Relaxed structures: C2/m TaAs2(100) on P63/mcm Zr5Al3C(10-11)

3 cells of TaAs2(100) on 1 of Zr5Al3C(10-11), with [011] along [1-210]; the film is strained by −1.7% and −3.2% in the plane and +1.7% along its normal. The learned potential PET-MAD placed the film on the substrate, for up to three pairs of terminations. DFT then relaxed up to 6 Å on each side of the interface, with the rest of the substrate held and the rest of the film rigid, and the same atoms of each slab alone.

The interface (18 Al, 36 As, 6 C, 18 Ta and 30 Zr atoms), relaxed in r2SCAN+rVV10:
108
Lattice="8.2969 0 0 4.1485 9.1202 0 0 0 38.4" pbc="T T F"
Zr 4.255 6.792 6.946
Al 5.871 4.315 7.08
Al 7.591 0.319 7.441
Zr 2.219 0.328 7.485
Zr 8.351 3.128 7.492
Al 9.954 5.426 7.809
C 8.236 8.809 8.322
Zr 5.132 1.653 8.411
Zr 7.373 6.601 8.518
Al 2.44 2.757 9.036
Zr 4.124 5.139 9.099
Zr 10.124 7.817 9.438
Al 4.92 7.886 9.441
Al 6.657 3.88 9.747
Zr 8.258 1.515 9.895
C 8.271 6.979 10.582
Zr 7.34 9.095 10.556
Zr 9.217 4.819 10.699
Al 5.809 0.91 11.289
Zr 4.188 3.306 11.268
Al 3.325 6.063 11.694
Zr 6.434 6.059 11.692
Al 1.662 2.056 12.13
Zr 4.148 8.805 12.059
Zr 9.225 7.321 12.681
C 8.297 5.189 12.796
Zr 7.369 3.057 12.912
Zr 4.149 1.572 13.534
Al 6.635 8.322 13.463
Al 4.973 4.324 13.903
Zr 10.154 4.324 13.903
Al 6.655 0.415 14.257
Zr 4.018 7.103 14.292
Zr 7.37 5.564 14.914
Zr 0.983 1.314 15.034
C 8.321 3.454 15.029
Zr 8.407 8.803 15.656
Al 9.942 6.432 15.917
Zr 6.441 2.605 16.082
Al 3.425 2.509 16.206
Al 5.894 7.723 16.37
Zr 4.275 5.269 16.5
C 8.348 1.605 17.085
Zr 9.254 3.741 17.095
Zr 11.488 8.675 17.166
Al 4.838 0.911 18.076
Al 6.677 4.735 18.12
Zr 1.952 0.799 18.156
Zr 8.13 7.173 18.269
Al 10.7 5.913 18.551
Zr 4.138 3.557 18.965
Zr 7.36 1.912 19.076
Zr 5.026 6.989 19.074
C 4.24 9.029 19.365
As 1.667 2.88 19.935
As 10.753 8.339 20.021
As 7.559 8.876 20.429
As 9.069 5.834 20.62
As 5.431 2.354 20.937
As 4.062 5.437 20.98
Ta 1.004 0.508 21.165
Ta 7.915 3.598 21.318
Ta 6.644 6.525 21.303
Ta 5.193 0.453 22.64
Ta 3.864 3.517 22.707
Ta 10.726 6.571 22.668
As 7.574 1.537 22.847
As 4.817 7.622 22.814
As 6.188 4.578 22.926
As 2.694 1.195 23.205
As 9.635 4.211 23.225
As 8.211 7.267 23.241
As 5.001 2.196 24.738
As 3.607 5.263 24.743
As 10.522 8.297 24.739
As 8.344 1.846 25.139
As 5.558 7.946 25.127
As 6.973 4.904 25.182
Ta 2.46 2.909 25.283
Ta 9.375 5.949 25.283
Ta 7.976 8.999 25.275
Ta 6.578 2.894 26.804
Ta 5.195 5.934 26.804
Ta 12.109 8.974 26.804
As 2.058 0.907 26.941
As 8.972 3.947 26.941
As 7.589 6.987 26.941
As 5.421 0.552 27.395
As 4.038 3.592 27.395
As 10.952 6.632 27.395
As 7.718 1.572 28.84
As 6.336 4.612 28.84
As 4.953 7.652 28.84
As 2.798 1.242 29.247
As 9.712 4.282 29.247
As 8.33 7.322 29.247
Ta 5.187 2.273 29.475
Ta 3.804 5.313 29.475
Ta 10.718 8.353 29.475
Ta 9.269 2.248 30.805
Ta 7.886 5.288 30.805
Ta 6.503 8.328 30.805
As 4.775 0.241 31.164
As 3.392 3.282 31.164
As 10.306 6.322 31.164
As 6.929 3.027 31.489
As 5.546 6.067 31.489
As 4.163 9.107 31.489

The strained slab of C2/m TaAs2(100) alone (36 As and 18 Ta atoms), relaxed in r2SCAN+rVV10:
54
Lattice="8.2969 0 0 4.1485 9.1202 0 0 0 24" pbc="T T F"
As 2.048 2.792 6.437
As 8.962 5.832 6.439
As 7.58 8.871 6.438
As 5.634 2.546 6.828
As 4.251 5.586 6.828
As 11.166 8.627 6.828
Ta 1.154 0.557 7.267
Ta 8.068 3.597 7.267
Ta 6.684 6.637 7.267
Ta 5.237 0.517 8.596
Ta 3.854 3.557 8.596
Ta 10.768 6.597 8.596
As 7.602 1.555 8.811
As 6.219 4.595 8.811
As 4.836 7.635 8.811
As 2.738 1.229 9.205
As 9.652 4.269 9.205
As 8.269 7.309 9.205
As 5.024 2.249 10.675
As 3.641 5.289 10.675
As 10.555 8.329 10.675
As 8.377 1.895 11.123
As 6.994 4.935 11.123
As 5.612 7.975 11.123
Ta 2.486 2.948 11.261
Ta 9.4 5.988 11.261
Ta 8.018 9.028 11.261
Ta 6.604 2.925 12.772
Ta 5.221 5.965 12.772
Ta 12.135 9.005 12.772
As 2.084 0.937 12.909
As 8.998 3.977 12.909
As 7.615 7.017 12.909
As 5.447 0.582 13.362
As 4.064 3.622 13.362
As 10.978 6.662 13.362
As 7.745 1.603 14.807
As 6.362 4.643 14.807
As 4.979 7.683 14.807
As 2.825 1.272 15.215
As 9.739 4.312 15.215
As 8.356 7.352 15.215
Ta 5.213 2.303 15.443
Ta 3.831 5.343 15.443
Ta 10.745 8.383 15.443
Ta 9.295 2.278 16.773
Ta 7.912 5.318 16.773
Ta 6.53 8.358 16.773
As 4.801 0.272 17.131
As 3.418 3.312 17.131
As 10.332 6.352 17.131
As 0.041 0.017 17.457
As 6.955 3.057 17.457
As 5.572 6.097 17.457

The interface (18 Al, 36 As, 6 C, 18 Ta and 30 Zr atoms), relaxed in r2SCAN+rVV10:
108
Lattice="8.2969 0 0 4.1485 9.1202 0 0 0 38.4" pbc="T T F"
C 3.902 1.323 6.976
Zr 3.286 3.314 6.972
Zr 9.016 8.492 7.118
Zr 4.306 6.866 7.543
Al 5.841 4.391 7.723
Al 7.475 0.38 8.017
Zr 2.193 0.446 8.121
Zr 8.412 3.283 8.215
Al 9.968 5.661 8.19
Zr 5.076 1.721 9.016
C 8.242 8.721 9.128
Zr 7.332 6.562 9.211
Al 2.424 2.722 9.785
Zr 4.028 5.097 9.752
Al 4.887 7.847 10.128
Zr 10.139 7.819 10.162
Al 6.608 3.885 10.444
Zr 8.235 1.506 10.556
Zr 7.343 9.075 11.209
C 8.286 6.948 11.277
Zr 9.214 4.818 11.354
Al 5.804 0.927 11.971
Zr 4.149 3.302 12.005
Al 3.324 6.054 12.374
Zr 6.44 6.054 12.374
Zr 4.148 8.805 12.742
Al 1.662 2.056 12.813
Zr 9.225 7.321 13.364
C 8.297 5.189 13.48
Zr 7.369 3.057 13.596
Al 6.629 8.296 14.249
Zr 4.1 1.651 14.272
Al 4.997 4.38 14.445
Zr 10.129 4.314 14.614
Al 6.591 0.384 14.989
Zr 4.05 7.104 14.974
Zr 7.355 5.548 15.59
C 8.278 3.421 15.732
Zr 0.929 1.306 15.76
Al 9.872 6.579 16.454
Zr 8.346 8.956 16.515
Al 3.309 2.514 16.847
Zr 6.436 2.597 16.813
Zr 4.114 5.177 16.916
Al 5.853 7.625 17.102
Zr 9.145 3.737 17.887
C 8.247 1.661 18.023
Zr 11.498 8.756 17.971
Al 6.456 4.985 18.473
Zr 1.937 0.78 18.801
Al 10.642 6.11 18.909
Al 5.102 0.916 19.015
Zr 8.184 7.178 19.011
Zr 3.829 3.708 19.415
As 4.63 8.403 20.444
As 1.823 2.645 20.615
As 6.7 5.888 20.864
As 7.938 9.005 20.923
As 5.582 2.757 20.955
As 3.36 5.68 21.038
Ta 7.849 1.638 21.078
Ta 10.479 7.95 21.14
Ta 9.177 4.932 21.16
Ta 3.645 1.846 22.645
Ta 6.339 7.864 22.623
Ta 5.085 4.797 22.708
As 6.043 0.773 22.815
As 7.485 3.729 22.752
As 8.746 6.869 22.83
As 1.099 1.086 23.177
As 2.49 4.164 23.225
As 3.843 7.188 23.244
As 3.41 0.082 24.7
As 6.174 6.151 24.725
As 4.783 3.115 24.753
As 6.773 0.429 25.123
As 8.15 3.468 25.108
As 9.511 6.523 25.108
Ta 2.245 2.408 25.262
Ta 3.622 5.466 25.264
Ta 5.03 8.503 25.272
Ta 6.381 2.432 26.783
Ta 7.764 5.472 26.783
Ta 9.147 8.512 26.783
As 8.775 1.38 26.919
As 10.158 4.42 26.919
As 11.541 7.46 26.919
As 3.842 1.735 27.373
As 5.225 4.775 27.373
As 6.607 7.815 27.373
As 6.139 0.714 28.818
As 7.522 3.754 28.818
As 8.905 6.794 28.818
As 1.219 1.045 29.225
As 2.602 4.085 29.225
As 3.985 7.125 29.225
Ta 3.608 0.014 29.453
Ta 4.991 3.054 29.453
Ta 6.373 6.094 29.453
Ta 7.69 0.039 30.783
Ta 9.073 3.079 30.783
Ta 10.455 6.119 30.783
As 3.196 2.045 31.142
As 4.578 5.085 31.142
As 5.961 8.125 31.142
As 6.733 2.3 31.467
As 8.115 5.34 31.467
As 9.498 8.38 31.467

The interface (18 Al, 36 As, 6 C, 18 Ta and 30 Zr atoms), relaxed in r2SCAN+rVV10:
108
Lattice="8.2969 0 0 4.1485 9.1202 0 0 0 38.4" pbc="T T F"
Al 7.593 0.31 6.964
Zr 2.26 0.424 7.029
Zr 8.198 3.174 7.046
Al 9.937 5.389 7.311
C 8.252 8.82 7.814
Zr 5.163 1.636 7.966
Zr 7.453 6.641 8.071
Al 2.472 2.902 8.381
Zr 4.262 5.181 8.357
Al 4.936 7.897 8.87
Zr 10.129 7.823 8.964
Al 6.609 3.896 9.266
Zr 8.342 1.551 9.367
Zr 3.194 0.007 10.052
C 8.28 6.992 10.073
Zr 9.209 4.816 10.197
Zr 4.144 3.337 10.727
Al 5.832 0.95 10.77
Al 3.359 6.093 11.026
Zr 6.422 6.069 11.154
Zr 4.162 8.82 11.544
Al 1.683 2.08 11.632
Zr 9.225 7.321 12.149
C 8.297 5.189 12.265
Zr 7.369 3.057 12.381
Al 6.635 8.322 12.931
Zr 4.149 1.572 13.002
Al 4.973 4.324 13.371
Zr 10.154 4.324 13.371
Zr 4.148 7.076 13.74
Al 6.635 0.326 13.81
Zr 7.367 5.589 14.29
C 8.306 3.426 14.467
Zr 0.982 1.298 14.598
Al 9.905 6.576 15.145
Zr 8.317 8.899 15.202
Zr 6.491 2.548 15.6
Al 3.426 2.513 15.756
Al 5.888 7.659 15.949
Zr 4.003 5.317 15.953
Zr 9.203 3.833 16.543
C 8.358 1.63 16.722
Zr 11.555 8.63 16.779
Al 6.578 5.005 16.974
Zr 8.343 7.286 17.634
Al 4.96 0.953 17.652
Zr 1.928 0.802 17.819
Zr 4.426 3.641 18.386
Al 10.77 5.86 18.442
Zr 5.172 6.837 18.603
Zr 7.469 1.855 18.838
C 4.242 8.79 18.876
Al 1.777 3.381 19.171
Zr 7.9 5.127 19.354
As 7.495 8.799 19.918
As 5 2.73 20.701
As 6.578 0.24 20.829
As 6.035 6.024 20.939
As 9.666 6.341 20.855
Ta 4.943 8.518 20.971
As 8.352 3.16 21.084
Ta 2.546 1.901 21.21
Ta 3.671 5.1 21.186
Ta 9.254 8.261 22.619
Ta 6.558 2.125 22.741
Ta 7.915 5.174 22.698
As 2.01 4.052 22.827
As 3.366 7.212 22.757
As 0.644 1.103 22.88
As 6.732 7.543 23.125
As 5.343 4.459 23.224
As 4.013 1.416 23.299
As 6.303 0.405 24.747
As 9.052 6.493 24.706
As 7.672 3.474 24.775
As 2.742 3.813 25.144
As 4.093 6.873 25.094
As 1.374 0.751 25.16
Ta 6.493 5.819 25.25
Ta 5.137 2.753 25.301
Ta 7.913 8.816 25.303
Ta 9.263 2.771 26.803
Ta 10.646 5.811 26.803
Ta 12.029 8.851 26.803
As 3.36 1.718 26.94
As 4.743 4.758 26.94
As 6.126 7.798 26.94
As 6.724 2.073 27.393
As 8.106 5.113 27.393
As 9.489 8.153 27.393
As 0.724 1.052 28.838
As 2.107 4.093 28.838
As 3.49 7.133 28.838
As 4.101 1.383 29.246
As 5.484 4.423 29.246
As 6.867 7.463 29.246
Ta 6.49 0.352 29.474
Ta 7.873 3.392 29.474
Ta 9.255 6.432 29.474
Ta 2.275 0.377 30.804
Ta 3.657 3.417 30.804
Ta 5.04 6.457 30.804
As 6.078 2.383 31.162
As 7.46 5.423 31.162
As 8.843 8.463 31.162
As 1.317 2.638 31.488
As 2.7 5.678 31.488
As 4.083 8.718 31.488
